Relaxed structures from a DFT study of these cases, among others:
- an antiparallel bilayer of SnSe2 on HfSe2 in AbC AcB stacking; sites lettered from the bottom, anions in capitals, strained to a common lattice
- an antiparallel bilayer of SnSe2 on HfSe2 in AbC BaC stacking; sites lettered from the bottom, anions in capitals, strained to a common lattice
- an antiparallel bilayer of SnSe2 on HfSe2 midway between AbC AcB and AbC BaC stacking; sites lettered from the bottom, anions in capitals, strained to a common lattice
- an antiparallel bilayer of SnSe2 on HfSe2 in AbC CbA stacking; sites lettered from the bottom, anions in capitals, strained to a common lattice
- an antiparallel bilayer of SnSe2 on HfSe2 sliding from AbC AcB to AbC BaC stacking; sites lettered from the bottom, anions in capitals, strained to a common lattice
- an antiparallel bilayer of SnSe2 on HfSe2 with its upper layer shifted 1/6 of the cell's long diagonal from AbC CbA stacking; sites lettered from the bottom, anions in capitals, strained to a common lattice
- an antiparallel bilayer of SnSe2 on HfSe2 with its upper layer shifted 5/12 of the cell's long diagonal from AbC CbA stacking; sites lettered from the bottom, anions in capitals, strained to a common lattice
- an antiparallel bilayer of SnSe2 on HfSe2 with its upper layer shifted 7/12 of the cell's long diagonal from AbC CbA stacking; sites lettered from the bottom, anions in capitals, strained to a common lattice

They can include metastable forms, forms that only their symmetry keeps from distorting, and reference structures, such as a clean host or a free molecule. Many lattices were held, and may come from another functional.

A free-standing sheet (1 Hf, 4 Se and 1 Sn atoms), relaxed in r2SCAN+rVV10:
6
Lattice="3.2744 -1.8905 0 3.2744 1.8905 0 0 0 24" pbc="T T F"
Se 0 0 6.977
Hf 2.183 0 8.521
Se 4.366 0 10.065
Se 4.366 0 13.84
Sn 2.183 0 15.434
Se 0 0 17.025

A free-standing sheet (1 Hf, 4 Se and 1 Sn atoms), relaxed in r2SCAN+rVV10 with the layers' lateral shift held:
6
Lattice="3.2744 -1.8905 0 3.2744 1.8905 0 0 0 24" pbc="T T F"
Se 0 0 7.105
Hf 2.186 0 8.65
Se 4.362 0 10.194
Se 5.466 0 13.711
Sn 3.271 0 15.305
Se 1.086 0 16.896

A free-standing sheet (1 Hf, 4 Se and 1 Sn atoms), relaxed in r2SCAN+rVV10:
6
Lattice="3.2744 -1.8905 0 3.2744 1.8905 0 0 0 24" pbc="T T F"
Se 0 0 7.29
Hf 2.183 0 8.835
Se 4.366 0 10.38
Se 0 0 13.527
Sn 4.366 0 15.12
Se 2.183 0 16.71

A free-standing sheet (1 Hf, 4 Se and 1 Sn atoms), relaxed in r2SCAN+rVV10 with the layers' lateral shift held:
6
Lattice="3.2744 -1.8905 0 3.2744 1.8905 0 0 0 24" pbc="T T F"
Se 6.548 0 7.255
Hf 2.182 0 8.8
Se 4.367 0 10.345
Se 0.544 0 13.562
Sn 4.912 0 15.154
Se 2.729 0 16.745

A free-standing sheet (1 Hf, 4 Se and 1 Sn atoms), relaxed in r2SCAN+rVV10 with the layers' lateral shift held:
6
Lattice="3.2744 -1.8905 0 3.2744 1.8905 0 0 0 24" pbc="T T F"
Se -0.001 0 7.222
Hf 2.184 0 8.766
Se 4.366 0 10.311
Se 1.096 0 13.595
Sn 5.456 0 15.188
Se 3.271 0 16.779

A free-standing sheet (1 Hf, 4 Se and 1 Sn atoms), relaxed in r2SCAN+rVV10 with the layers' lateral shift held:
6
Lattice="3.2744 -1.8905 0 3.2744 1.8905 0 0 0 24" pbc="T T F"
Se 0 0 7.234
Hf 2.184 0 8.778
Se 4.365 0 10.323
Se 1.644 0 13.583
Sn 6.001 0 15.176
Se 3.816 0 16.767

A free-standing sheet (1 Hf, 4 Se and 1 Sn atoms), relaxed in r2SCAN+rVV10:
6
Lattice="3.2744 -1.8905 0 3.2744 1.8905 0 0 0 24" pbc="T T F"
Se 0 0 7.254
Hf 2.183 0 8.798
Se 4.366 0 10.344
Se 2.183 0 13.563
Sn 0 0 15.155
Se 4.366 0 16.747

A free-standing sheet (1 Hf, 4 Se and 1 Sn atoms), relaxed in r2SCAN+rVV10 with the layers' lateral shift held:
6
Lattice="3.2744 -1.8905 0 3.2744 1.8905 0 0 0 24" pbc="T T F"
Se 0 0 7.101
Hf 2.179 0 8.645
Se 4.37 0 10.19
Se 3.264 0 13.715
Sn 1.095 0 15.309
Se 5.464 0 16.901

A free-standing sheet (1 Hf, 4 Se and 1 Sn atoms), relaxed in rev-vdW-DF2:
6
Lattice="3.2765 -1.8917 0 3.2765 1.8917 0 0 0 24" pbc="T T F"
Se 0 0 6.989
Hf 2.184 0 8.549
Se 4.369 0 10.109
Se 4.369 0 13.764
Sn 2.184 0 15.391
Se 0 0 17.013

A free-standing sheet (1 Hf, 4 Se and 1 Sn atoms), relaxed in rev-vdW-DF2 with the layers' lateral shift held:
6
Lattice="3.2765 -1.8917 0 3.2765 1.8917 0 0 0 24" pbc="T T F"
Se 0 0 7.115
Hf 2.189 0 8.675
Se 4.364 0 10.236
Se 5.471 0 13.638
Sn 3.273 0 15.264
Se 1.086 0 16.886

A free-standing sheet (1 Hf, 4 Se and 1 Sn atoms), relaxed in rev-vdW-DF2:
6
Lattice="3.2765 -1.8917 0 3.2765 1.8917 0 0 0 24" pbc="T T F"
Se 0 0 7.297
Hf 2.184 0 8.858
Se 4.369 0 10.42
Se 0 0 13.457
Sn 4.369 0 15.081
Se 2.184 0 16.701

A free-standing sheet (1 Hf, 4 Se and 1 Sn atoms), relaxed in rev-vdW-DF2 with the layers' lateral shift held:
6
Lattice="3.2765 -1.8917 0 3.2765 1.8917 0 0 0 24" pbc="T T F"
Se 6.552 0 7.262
Hf 2.184 0 8.822
Se 4.37 0 10.384
Se 0.545 0 13.492
Sn 4.915 0 15.117
Se 2.731 0 16.738

A free-standing sheet (1 Hf, 4 Se and 1 Sn atoms), relaxed in rev-vdW-DF2 with the layers' lateral shift held:
6
Lattice="3.2765 -1.8917 0 3.2765 1.8917 0 0 0 24" pbc="T T F"
Se 6.552 0 7.231
Hf 2.186 0 8.791
Se 4.368 0 10.353
Se 1.097 0 13.523
Sn 5.459 0 15.148
Se 3.273 0 16.77

A free-standing sheet (1 Hf, 4 Se and 1 Sn atoms), relaxed in rev-vdW-DF2 with the layers' lateral shift held:
6
Lattice="3.2765 -1.8917 0 3.2765 1.8917 0 0 0 24" pbc="T T F"
Se 6.552 0 7.24
Hf 2.187 0 8.799
Se 4.367 0 10.362
Se 1.646 0 13.514
Sn 6.004 0 15.139
Se 3.817 0 16.761

A free-standing sheet (1 Hf, 4 Se and 1 Sn atoms), relaxed in rev-vdW-DF2:
6
Lattice="3.2765 -1.8917 0 3.2765 1.8917 0 0 0 24" pbc="T T F"
Se 0 0 7.256
Hf 2.184 0 8.816
Se 4.369 0 10.379
Se 2.184 0 13.498
Sn 0 0 15.122
Se 4.369 0 16.744

A free-standing sheet (1 Hf, 4 Se and 1 Sn atoms), relaxed in rev-vdW-DF2 with the layers' lateral shift held:
6
Lattice="3.2765 -1.8917 0 3.2765 1.8917 0 0 0 24" pbc="T T F"
Se 0.001 0 7.111
Hf 2.178 0 8.671
Se 4.374 0 10.232
Se 3.263 0 13.642
Sn 1.097 0 15.268
Se 5.47 0 16.891

A free-standing sheet (1 Hf, 4 Se and 1 Sn atoms), relaxed in optB86b-vdW:
6
Lattice="3.2709 -1.8885 0 3.2709 1.8885 0 0 0 24" pbc="T T F"
Se 0 0 6.986
Hf 2.181 0 8.548
Se 4.361 0 10.111
Se 4.361 0 13.768
Sn 2.181 0 15.394
Se 0 0 17.017

A free-standing sheet (1 Hf, 4 Se and 1 Sn atoms), relaxed in optB86b-vdW with the layers' lateral shift held:
6
Lattice="3.2709 -1.8885 0 3.2709 1.8885 0 0 0 24" pbc="T T F"
Se 0 0 7.112
Hf 2.185 0 8.675
Se 4.357 0 10.238
Se 5.462 0 13.641
Sn 3.267 0 15.268
Se 1.084 0 16.89

A free-standing sheet (1 Hf, 4 Se and 1 Sn atoms), relaxed in optB86b-vdW:
6
Lattice="3.2709 -1.8885 0 3.2709 1.8885 0 0 0 24" pbc="T T F"
Se 0 0 7.293
Hf 2.181 0 8.857
Se 4.361 0 10.421
Se 0 0 13.461
Sn 4.361 0 15.086
Se 2.181 0 16.706

A free-standing sheet (1 Hf, 4 Se and 1 Sn atoms), relaxed in optB86b-vdW with the layers' lateral shift held:
6
Lattice="3.2709 -1.8885 0 3.2709 1.8885 0 0 0 24" pbc="T T F"
Se 6.541 0 7.256
Hf 2.181 0 8.819
Se 4.362 0 10.384
Se 0.544 0 13.498
Sn 4.907 0 15.123
Se 2.726 0 16.744

A free-standing sheet (1 Hf, 4 Se and 1 Sn atoms), relaxed in optB86b-vdW with the layers' lateral shift held:
6
Lattice="3.2709 -1.8885 0 3.2709 1.8885 0 0 0 24" pbc="T T F"
Se 6.541 0 7.225
Hf 2.183 0 8.788
Se 4.36 0 10.353
Se 1.095 0 13.528
Sn 5.45 0 15.154
Se 3.267 0 16.776

A free-standing sheet (1 Hf, 4 Se and 1 Sn atoms), relaxed in optB86b-vdW with the layers' lateral shift held:
6
Lattice="3.2709 -1.8885 0 3.2709 1.8885 0 0 0 24" pbc="T T F"
Se 6.541 0 7.234
Hf 2.183 0 8.797
Se 4.359 0 10.362
Se 1.643 0 13.52
Sn 5.994 0 15.145
Se 3.811 0 16.767

A free-standing sheet (1 Hf, 4 Se and 1 Sn atoms), relaxed in optB86b-vdW:
6
Lattice="3.2709 -1.8885 0 3.2709 1.8885 0 0 0 24" pbc="T T F"
Se 0 0 7.251
Hf 2.181 0 8.813
Se 4.361 0 10.379
Se 2.181 0 13.503
Sn 0 0 15.128
Se 4.361 0 16.75

A free-standing sheet (1 Hf, 4 Se and 1 Sn atoms), relaxed in optB86b-vdW with the layers' lateral shift held:
6
Lattice="3.2709 -1.8885 0 3.2709 1.8885 0 0 0 24" pbc="T T F"
Se 0.001 0 7.108
Hf 2.174 0 8.67
Se 4.367 0 10.234
Se 3.258 0 13.645
Sn 1.095 0 15.272
Se 5.46 0 16.894

A free-standing sheet (1 Hf, 4 Se and 1 Sn atoms), relaxed in LDA:
6
Lattice="3.2228 -1.8607 0 3.2228 1.8607 0 0 0 24" pbc="T T F"
Se 0 0 7.079
Hf 2.149 0 8.623
Se 4.297 0 10.17
Se 4.297 0 13.717
Sn 2.149 0 15.323
Se 0 0 16.923

A free-standing sheet (1 Hf, 4 Se and 1 Sn atoms), relaxed in LDA with the layers' lateral shift held:
6
Lattice="3.2228 -1.8607 0 3.2228 1.8607 0 0 0 24" pbc="T T F"
Se 6.445 0 7.213
Hf 2.152 0 8.757
Se 4.294 0 10.304
Se 5.38 0 13.583
Sn 3.22 0 15.189
Se 1.069 0 16.789

A free-standing sheet (1 Hf, 4 Se and 1 Sn atoms), relaxed in LDA:
6
Lattice="3.2228 -1.8607 0 3.2228 1.8607 0 0 0 24" pbc="T T F"
Se 0 0 7.413
Hf 2.149 0 8.958
Se 4.297 0 10.508
Se 0 0 13.383
Sn 4.297 0 14.988
Se 2.149 0 16.586

A free-standing sheet (1 Hf, 4 Se and 1 Sn atoms), relaxed in LDA with the layers' lateral shift held:
6
Lattice="3.2228 -1.8607 0 3.2228 1.8607 0 0 0 24" pbc="T T F"
Se 6.444 0 7.377
Hf 2.15 0 8.921
Se 4.297 0 10.47
Se 0.537 0 13.419
Sn 4.835 0 15.025
Se 2.685 0 16.623

A free-standing sheet (1 Hf, 4 Se and 1 Sn atoms), relaxed in LDA with the layers' lateral shift held:
6
Lattice="3.2228 -1.8607 0 3.2228 1.8607 0 0 0 24" pbc="T T F"
Se 6.443 0 7.339
Hf 2.153 0 8.883
Se 4.295 0 10.432
Se 1.08 0 13.457
Sn 5.37 0 15.063
Se 3.218 0 16.662

A free-standing sheet (1 Hf, 4 Se and 1 Sn atoms), relaxed in LDA with the layers' lateral shift held:
6
Lattice="3.2228 -1.8607 0 3.2228 1.8607 0 0 0 24" pbc="T T F"
Se 6.443 0 7.343
Hf 2.153 0 8.887
Se 4.295 0 10.437
Se 1.619 0 13.452
Sn 5.906 0 15.058
Se 3.755 0 16.658

A free-standing sheet (1 Hf, 4 Se and 1 Sn atoms), relaxed in LDA:
6
Lattice="3.2228 -1.8607 0 3.2228 1.8607 0 0 0 24" pbc="T T F"
Se 0 0 7.36
Hf 2.149 0 8.903
Se 4.297 0 10.454
Se 2.149 0 13.436
Sn 0 0 15.041
Se 4.297 0 16.641

A free-standing sheet (1 Hf, 4 Se and 1 Sn atoms), relaxed in LDA with the layers' lateral shift held:
6
Lattice="3.2228 -1.8607 0 3.2228 1.8607 0 0 0 24" pbc="T T F"
Se 0.002 0 7.208
Hf 2.142 0 8.752
Se 4.301 0 10.299
Se 3.211 0 13.588
Sn 1.078 0 15.195
Se 5.38 0 16.795

A free-standing sheet (1 Hf, 4 Se and 1 Sn atoms), relaxed in r2SCAN+rVV10 with the layers' lateral shift held:
6
Lattice="3.2744 -1.8905 0 3.2744 1.8905 0 0 0 24" pbc="T T F"
Se 3.274 1.889 7.173
Hf 2.184 -0.003 8.717
Se 4.366 0.004 10.262
Se 1.094 0.462 13.643
Sn 5.457 0.476 15.236
Se 3.273 0.48 16.828
